Relaxed structures from a DFT study of As on Ga's site at the As core of the 30° Shockley partial in GaAs (F-43m)

They can include metastable forms and reference structures, such as a clean host or a free molecule. Learned potentials proposed many of the starting structures, and made any amorphous part.

The defect in the dipole's cell (As289Ga287, charge -2), relaxed in r2SCAN:
576
Lattice="21.4436 -19.6645 0.9696 20.3312 19.6645 -0.8532 0 0 16.0337" pbc="T T T"
As 12.493 9.401 -0.354
Ga 28.728 10.244 -0.288
As 17.2 6.135 -0.183
As 24.157 6.127 -0.153
Ga 19.519 6.945 -0.151
Ga 26.461 6.948 -0.206
As 19.493 9.399 -0.16
As 26.432 9.398 -0.209
Ga 14.825 10.212 -0.23
Ga 21.81 10.216 -0.154
As 14.848 12.673 -0.202
Ga 17.263 3.681 -0.124
Ga 24.222 3.675 -0.101
As 21.812 12.669 -0.115
Ga 17.179 13.485 -0.127
Ga 24.127 13.493 -0.141
As 24.154 15.945 -0.059
As 17.233 15.94 -0.04
Ga 19.561 16.773 -0.009
Ga 12.987 -2.913 0.209
Ga 26.856 -2.861 0.237
As 29.292 -6.947 0.411
Ga 10.738 -6.289 0.419
As 10.758 -3.89 0.374
As 31.636 -3.588 0.397
Ga 31.619 -6.072 0.501
As 8.399 -6.991 0.6
Ga 6.133 -2.88 0.769
Ga 33.992 -2.806 0.865
Ga 3.967 0.403 1.042
As 6.245 -0.417 1.08
As 41.167 -0.428 1.118
Ga 38.895 0.415 1.169
As 34.153 -0.362 1.283
As 4.214 2.857 1.253
Ga 6.588 3.579 1.375
As 6.656 6.064 1.444
As 9.548 -0.558 1.484
Ga 34.485 3.756 1.508
As 34.524 6.198 1.532
Ga 8.99 6.892 1.583
Ga 11.323 10.24 1.625
As 11.436 2.759 1.701
As 32.185 3 1.675
As 13.689 6.117 1.724
Ga 29.909 7.007 1.669
As 29.896 9.442 1.689
Ga 13.735 3.655 1.799
Ga 27.678 3.685 1.85
As 27.623 6.14 1.79
Ga 16.013 6.939 1.806
As 15.997 9.397 1.787
As 22.97 9.399 1.845
Ga 18.322 10.211 1.841
Ga 25.28 10.224 1.805
As 25.279 12.673 1.842
As 18.444 2.859 1.901
As 25.383 2.857 1.909
Ga 20.751 3.675 1.914
As 20.688 6.128 1.86
Ga 22.999 6.946 1.852
As 18.331 12.666 1.878
Ga 20.651 13.485 1.899
As 16.32 -0.417 2.047
As 23.218 -0.422 2.043
As 30.036 -0.408 1.954
Ga 11.756 0.299 1.952
Ga 18.6 0.408 2.035
Ga 25.516 0.403 2.007
As 20.686 15.937 1.983
Ga 23.002 16.767 1.967
As 18.72 -16.787 2.221
Ga 21.039 -15.961 2.204
As 14.127 -3.706 2.233
As 21.042 -3.687 2.177
Ga 16.413 -2.87 2.17
Ga 23.353 -2.875 2.187
As 21.107 -13.505 2.267
Ga 16.498 -12.664 2.311
Ga 23.433 -12.695 2.293
As 16.501 -10.215 2.323
As 23.453 -10.237 2.305
Ga 18.811 -9.404 2.287
As 18.788 -6.952 2.258
As 25.771 -6.979 2.321
Ga 14.165 -6.153 2.306
Ga 21.1 -6.14 2.252
As 28.048 -3.685 2.285
Ga 9.594 -2.899 2.282
Ga 30.366 -2.823 2.322
Ga 11.887 -9.447 2.433
Ga 25.785 -9.443 2.371
As 11.88 -7.019 2.428
Ga 28.091 -6.145 2.387
Ga 32.162 0.66 2.377
As 30.448 -10.285 2.5
As 32.786 -6.944 2.541
Ga 7.253 -6.15 2.626
As 7.292 -3.711 2.705
Ga 35.126 -6.154 2.762
As 35.178 -3.695 2.848
Ga 37.533 -2.891 2.946
As 2.755 -0.437 2.98
Ga 0.498 0.416 3.041
As 37.769 -0.437 3.162
As 7.551 0.146 3.322
Ga 35.492 0.368 3.253
As 7.77 2.698 3.416
As 35.609 2.858 3.463
As 10.154 6.012 3.61
Ga 33.378 7.007 3.558
Ga 10.19 3.499 3.661
Ga 31.082 3.857 3.69
As 31.05 6.271 3.678
Ga 12.481 6.904 3.704
As 12.487 9.387 3.654
Ga 28.739 10.246 3.713
As 14.943 2.854 3.835
As 28.84 2.866 3.841
As 17.197 6.128 3.824
Ga 26.467 6.96 3.799
As 19.49 9.393 3.846
As 26.437 9.409 3.797
Ga 14.819 10.211 3.78
As 14.838 12.676 3.81
As 21.919 2.855 3.93
Ga 17.257 3.673 3.885
Ga 24.22 3.675 3.907
As 24.163 6.13 3.854
Ga 19.515 6.94 3.857
Ga 21.806 10.211 3.853
As 21.807 12.662 3.889
Ga 17.171 13.485 3.887
Ga 24.118 13.488 3.86
As 24.141 15.931 3.936
As 12.828 -0.438 4.047
Ga 15.104 0.403 4.009
Ga 22.055 0.402 4.037
Ga 28.909 0.384 3.978
As 17.22 15.942 3.982
Ga 19.55 16.774 4.007
As 19.761 -0.415 4.052
As 26.626 -0.423 4.054
As 22.181 -16.789 4.201
Ga 17.572 -15.962 4.241
Ga 24.527 -15.972 4.241
As 17.572 -3.684 4.187
As 24.531 -3.699 4.217
Ga 12.945 -2.885 4.22
Ga 19.872 -2.867 4.168
As 17.638 -13.503 4.301
As 24.591 -13.516 4.302
Ga 19.951 -12.685 4.277
As 19.966 -10.228 4.291
Ga 15.347 -9.399 4.337
Ga 22.284 -9.417 4.3
As 15.323 -6.953 4.312
As 22.267 -6.961 4.268
Ga 24.588 -6.155 4.302
Ga 17.626 -6.135 4.26
As 10.663 -3.711 4.34
Ga 26.846 -2.869 4.253
Ga 26.946 -12.763 4.411
As 26.963 -10.28 4.389
As 13.045 -10.222 4.426
As 29.295 -6.95 4.416
Ga 10.696 -6.151 4.404
As 31.651 -3.589 4.402
Ga 29.286 -9.43 4.477
Ga 31.623 -6.075 4.505
As 8.398 -6.979 4.6
Ga 6.091 -2.827 4.718
Ga 34.029 -2.846 4.859
Ga 32.245 0.655 4.861
Ga 3.931 0.375 4.977
As 41.132 -0.425 5.157
Ga 38.851 0.411 5.218
As 6.147 -0.443 5.257
As 34.363 -0.431 5.282
As 4.225 2.829 5.268
Ga 6.626 3.499 5.454
Ga 34.506 3.758 5.486
As 6.669 6.017 5.456
As 34.534 6.199 5.538
As 32.223 2.981 5.639
Ga 8.992 6.888 5.581
Ga 11.323 10.242 5.63
As 11.427 2.784 5.736
As 13.69 6.121 5.734
Ga 29.905 7.024 5.708
As 29.891 9.46 5.709
As 9.323 -0.492 5.824
Ga 13.732 3.657 5.806
Ga 27.671 3.693 5.827
As 27.62 6.149 5.798
Ga 16.015 6.94 5.811
As 16 9.399 5.793
Ga 18.325 10.21 5.847
Ga 25.275 10.218 5.813
As 25.267 12.663 5.846
As 30.236 -0.351 5.948
As 18.439 2.859 5.91
As 25.377 2.859 5.917
Ga 20.748 3.671 5.924
As 20.685 6.125 5.868
Ga 22.996 6.942 5.858
As 22.966 9.394 5.852
As 18.338 12.665 5.884
Ga 20.658 13.487 5.903
As 16.278 -0.412 6.035
Ga 11.582 0.32 6.027
Ga 18.572 0.406 6.031
Ga 25.482 0.404 6.043
As 20.7 15.94 5.988
Ga 23.015 16.781 5.966
As 23.195 -0.425 6.066
As 18.709 -16.788 6.232
Ga 21.03 -15.962 6.212
As 14.103 -3.689 6.237
As 21.039 -3.688 6.189
Ga 16.394 -2.863 6.176
Ga 23.349 -2.877 6.198
As 21.103 -13.504 6.275
Ga 16.504 -12.661 6.317
Ga 23.428 -12.689 6.299
As 16.504 -10.213 6.333
As 23.454 -10.231 6.309
Ga 18.813 -9.403 6.298
As 18.788 -6.951 6.269
As 25.779 -6.966 6.321
Ga 14.151 -6.136 6.313
Ga 21.099 -6.141 6.263
As 28.072 -3.666 6.288
Ga 30.395 -2.786 6.32
Ga 11.872 -9.402 6.43
Ga 25.786 -9.431 6.364
As 11.851 -6.959 6.405
Ga 28.104 -6.131 6.39
Ga 9.499 -2.854 6.354
As 30.449 -10.288 6.502
As 32.783 -6.942 6.55
Ga 7.235 -6.154 6.623
As 7.225 -3.726 6.677
Ga 35.123 -6.151 6.78
As 35.164 -3.69 6.884
Ga 37.515 -2.879 6.967
As 2.785 -0.422 6.984
Ga 0.526 0.415 7.053
As 37.689 -0.418 7.218
Ga 35.398 0.446 7.341
As 7.893 2.774 7.515
As 35.593 2.904 7.483
As 10.193 6.108 7.624
Ga 33.372 7.005 7.558
Ga 10.207 3.639 7.669
Ga 31.082 3.739 7.675
As 31.07 6.191 7.674
Ga 12.512 6.951 7.713
As 12.504 9.421 7.663
Ga 28.729 10.262 7.722
Ga 8.21 0.301 7.812
As 14.939 2.857 7.847
As 28.812 2.89 7.838
As 17.196 6.131 7.833
Ga 26.462 6.954 7.81
As 26.433 9.406 7.806
Ga 14.835 10.224 7.787
As 14.854 12.683 7.816
Ga 28.996 0.444 7.911
As 21.918 2.853 7.94
Ga 17.252 3.675 7.894
Ga 24.22 3.677 7.916
As 24.157 6.13 7.864
Ga 19.515 6.942 7.865
As 19.491 9.397 7.855
Ga 21.808 10.214 7.861
As 21.811 12.668 7.899
Ga 17.185 13.491 7.891
Ga 24.124 13.493 7.865
As 24.148 15.944 7.944
As 26.699 -0.411 8.029
Ga 15.098 0.403 8.02
As 17.24 15.945 7.981
Ga 19.57 16.776 8.013
As 12.817 -0.428 8.056
As 19.729 -0.416 8.058
Ga 22.027 0.399 8.05
As 22.181 -16.787 8.204
Ga 24.521 -15.966 8.227
As 17.558 -3.683 8.192
As 24.542 -3.693 8.22
Ga 12.931 -2.873 8.235
Ga 19.861 -2.868 8.176
Ga 17.575 -15.958 8.255
As 17.639 -13.5 8.31
As 24.59 -13.508 8.301
Ga 19.953 -12.684 8.286
As 19.971 -10.228 8.299
Ga 15.339 -9.401 8.342
Ga 22.289 -9.415 8.307
As 15.312 -6.952 8.315
As 22.274 -6.959 8.274
Ga 24.596 -6.151 8.305
Ga 17.617 -6.135 8.267
Ga 26.859 -2.861 8.251
Ga 26.938 -12.731 8.382
As 26.959 -10.257 8.38
As 13.03 -10.211 8.422
As 29.294 -6.948 8.423
Ga 10.692 -6.15 8.42
As 10.651 -3.715 8.352
As 31.637 -3.588 8.413
Ga 29.288 -9.426 8.478
Ga 31.62 -6.072 8.515
As 8.389 -6.969 8.602
Ga 6.122 -2.88 8.741
Ga 33.993 -2.806 8.883
As 6.215 -0.43 9.043
Ga 3.97 0.442 8.975
As 41.175 -0.426 9.164
Ga 38.902 0.413 9.205
As 34.154 -0.363 9.305
As 4.254 2.889 9.256
Ga 6.633 3.679 9.402
As 6.654 6.14 9.446
Ga 34.485 3.754 9.523
As 34.526 6.196 9.544
Ga 8.999 6.929 9.594
Ga 11.332 10.256 9.642
As 11.44 2.837 9.73
As 32.186 3.001 9.691
As 13.699 6.139 9.745
Ga 29.909 7.015 9.683
As 29.891 9.454 9.7
Ga 13.75 3.68 9.823
As 27.624 6.144 9.805
Ga 16.023 6.95 9.825
As 16.006 9.408 9.805
Ga 25.275 10.218 9.82
As 18.435 2.858 9.918
As 25.384 2.858 9.924
Ga 20.745 3.671 9.931
Ga 27.679 3.688 9.865
As 20.684 6.125 9.877
Ga 22.995 6.943 9.869
As 22.966 9.395 9.861
Ga 18.33 10.219 9.858
As 18.343 12.675 9.896
As 25.267 12.666 9.854
Ga 20.665 13.495 9.915
As 9.41 -0.451 9.98
As 30.038 -0.408 9.969
Ga 11.66 0.4 10.049
Ga 18.557 0.405 10.045
Ga 25.52 0.404 10.02
As 20.713 15.95 10.003
Ga 23.035 16.788 9.977
As 16.258 -0.413 10.054
As 23.223 -0.424 10.052
As 18.721 -16.787 10.238
Ga 21.038 -15.96 10.217
As 14.093 -3.69 10.244
As 21.045 -3.689 10.189
Ga 16.387 -2.864 10.186
Ga 23.356 -2.877 10.201
As 21.108 -13.504 10.284
Ga 16.5 -12.666 10.326
Ga 23.433 -12.69 10.305
As 16.504 -10.217 10.335
As 23.453 -10.233 10.318
Ga 18.814 -9.405 10.302
As 18.791 -6.954 10.27
As 25.771 -6.971 10.329
Ga 14.148 -6.139 10.321
Ga 21.103 -6.142 10.266
As 28.05 -3.685 10.3
Ga 30.368 -2.822 10.338
Ga 11.869 -9.399 10.438
Ga 25.783 -9.432 10.369
As 11.844 -6.953 10.422
Ga 28.094 -6.143 10.399
Ga 9.495 -2.871 10.352
Ga 32.162 0.66 10.395
As 30.455 -10.258 10.516
As 32.792 -6.931 10.558
Ga 7.242 -6.177 10.636
As 7.239 -3.742 10.704
Ga 35.133 -6.147 10.78
As 35.183 -3.689 10.867
Ga 37.54 -2.889 10.966
As 2.854 -0.41 10.997
Ga 0.564 0.415 11.069
Ga 7.416 0.384 11.104
As 37.77 -0.436 11.19
Ga 35.493 0.369 11.276
As 7.776 2.827 11.424
As 35.61 2.859 11.479
As 10.167 6.072 11.633
Ga 33.376 7.01 11.561
Ga 10.164 3.58 11.665
Ga 31.081 3.858 11.705
As 31.049 6.273 11.691
Ga 12.494 6.931 11.724
As 12.496 9.408 11.673
Ga 28.74 10.24 11.732
As 17.198 6.129 11.843
Ga 26.467 6.958 11.815
As 26.435 9.408 11.813
Ga 14.828 10.223 11.797
As 14.847 12.687 11.827
As 14.943 2.855 11.859
As 21.92 2.853 11.945
As 28.84 2.866 11.856
Ga 17.259 3.673 11.907
Ga 24.22 3.674 11.922
As 24.162 6.129 11.87
Ga 19.516 6.942 11.875
As 19.493 9.397 11.864
Ga 21.81 10.215 11.87
As 21.815 12.669 11.908
Ga 17.18 13.493 11.904
Ga 24.13 13.491 11.879
As 19.765 -0.418 12.043
Ga 15.084 0.402 12.047
Ga 22.058 0.4 12.041
Ga 28.909 0.384 11.993
As 17.234 15.948 12
As 24.163 15.945 11.959
Ga 19.568 16.779 12.024
As 12.785 -0.436 12.098
As 26.627 -0.424 12.068
As 22.191 -16.784 12.211
Ga 24.531 -15.963 12.231
As 17.572 -3.688 12.188
As 24.533 -3.702 12.232
Ga 19.873 -2.87 12.177
Ga 17.574 -15.963 12.258
As 17.64 -13.504 12.316
As 24.593 -13.504 12.313
Ga 19.954 -12.686 12.293
As 19.969 -10.229 12.307
Ga 15.348 -9.403 12.345
Ga 22.288 -9.417 12.317
As 15.324 -6.958 12.312
As 22.269 -6.962 12.284
Ga 24.591 -6.158 12.318
Ga 17.627 -6.138 12.269
Ga 12.934 -2.885 12.25
Ga 26.848 -2.87 12.268
Ga 26.93 -12.696 12.402
As 13.042 -10.217 12.416
As 26.956 -10.232 12.397
As 29.297 -6.937 12.434
Ga 10.682 -6.136 12.437
As 10.634 -3.678 12.385
As 31.652 -3.583 12.419
Ga 29.29 -9.413 12.494
Ga 31.626 -6.067 12.523
As 8.391 -6.983 12.619
Ga 6.149 -2.908 12.77
Ga 34.03 -2.843 12.876
Ga 32.24 0.658 12.878
Ga 4.02 0.416 13.028
As 6.291 -0.459 13.073
As 41.167 -0.421 13.172
Ga 38.874 0.414 13.234
As 34.356 -0.428 13.3
As 4.242 2.874 13.27
Ga 6.601 3.674 13.397
Ga 34.505 3.761 13.498
As 6.649 6.134 13.452
As 34.533 6.201 13.545
Ga 8.995 6.919 13.604
As 11.404 2.79 13.738
As 32.222 2.983 13.655
Ga 29.904 7.018 13.724
As 29.892 9.452 13.726
Ga 11.328 10.253 13.65
Ga 13.731 3.651 13.829
Ga 27.67 3.69 13.843
As 13.686 6.117 13.754
As 27.619 6.145 13.814
Ga 16.013 6.939 13.831
As 16 9.398 13.811
Ga 25.274 10.21 13.832
As 18.447 2.859 13.927
As 25.377 2.857 13.933
Ga 20.754 3.673 13.94
As 20.688 6.126 13.885
Ga 22.998 6.941 13.875
As 22.965 9.393 13.87
Ga 18.327 10.211 13.865
As 18.342 12.667 13.902
As 25.263 12.656 13.87
Ga 20.664 13.49 13.923
As 16.331 -0.42 14.025
As 30.233 -0.35 13.965
Ga 18.611 0.407 14.029
As 20.713 15.944 14.007
Ga 23.034 16.78 13.991
As 23.196 -0.427 14.076
Ga 11.676 0.364 14.135
Ga 25.482 0.402 14.056
As 18.716 -16.786 14.248
Ga 21.038 -15.962 14.225
As 14.126 -3.713 14.234
As 21.041 -3.69 14.2
Ga 16.412 -2.872 14.183
Ga 23.351 -2.879 14.213
As 21.107 -13.504 14.293
Ga 16.505 -12.662 14.331
Ga 23.433 -12.689 14.316
As 16.505 -10.214 14.344
As 23.455 -10.231 14.329
Ga 18.814 -9.404 14.312
As 18.789 -6.953 14.281
As 25.778 -6.962 14.344
Ga 14.163 -6.159 14.32
Ga 21.101 -6.143 14.277
As 28.071 -3.664 14.308
Ga 30.395 -2.784 14.338
Ga 11.88 -9.433 14.43
Ga 25.785 -9.426 14.392
As 11.867 -6.998 14.4
Ga 28.104 -6.128 14.411
As 30.453 -10.265 14.525
Ga 9.55 -3.042 14.499
As 32.786 -6.934 14.568
Ga 7.237 -6.196 14.656
As 7.237 -3.764 14.746
Ga 35.125 -6.147 14.797
As 35.166 -3.687 14.899
Ga 37.516 -2.876 14.98
As 9.614 -0.663 15.025
As 2.857 -0.423 15.013
Ga 0.573 0.413 15.064
Ga 7.418 0.387 15.114
As 37.686 -0.415 15.221
Ga 35.396 0.451 15.352
As 7.785 2.82 15.404
As 35.593 2.91 15.498
As 10.165 6.061 15.64
Ga 33.375 6.995 15.571
Ga 10.178 3.571 15.689
Ga 31.081 3.736 15.692
As 31.07 6.187 15.691
Ga 12.49 6.924 15.732
Ga 28.992 0.443 15.929
As 14.955 2.852 15.863
As 28.81 2.888 15.856
As 26.694 -0.412 16.047
Ga 15.234 0.408 16.028
As 21.921 2.852 15.957
As 13.003 -0.457 16.053
As 19.746 -0.417 16.07
Ga 22.038 0.398 16.064
As 22.186 -16.788 16.221
Ga 24.521 -15.969 16.245
As 17.569 -3.688 16.204
As 24.54 -3.694 16.241
Ga 19.87 -2.869 16.189
Ga 17.577 -15.955 16.271
As 17.638 -13.497 16.327
As 24.592 -13.512 16.323
Ga 19.953 -12.684 16.303
As 19.969 -10.227 16.317
Ga 22.288 -9.415 16.327
As 15.32 -6.962 16.328
As 22.272 -6.959 16.293
Ga 24.594 -6.152 16.33
Ga 17.623 -6.139 16.281
Ga 26.935 -12.73 16.427
As 26.958 -10.258 16.414
As 13.035 -10.226 16.432
Ga 15.342 -9.41 16.357
Ga 29.287 -9.426 16.505
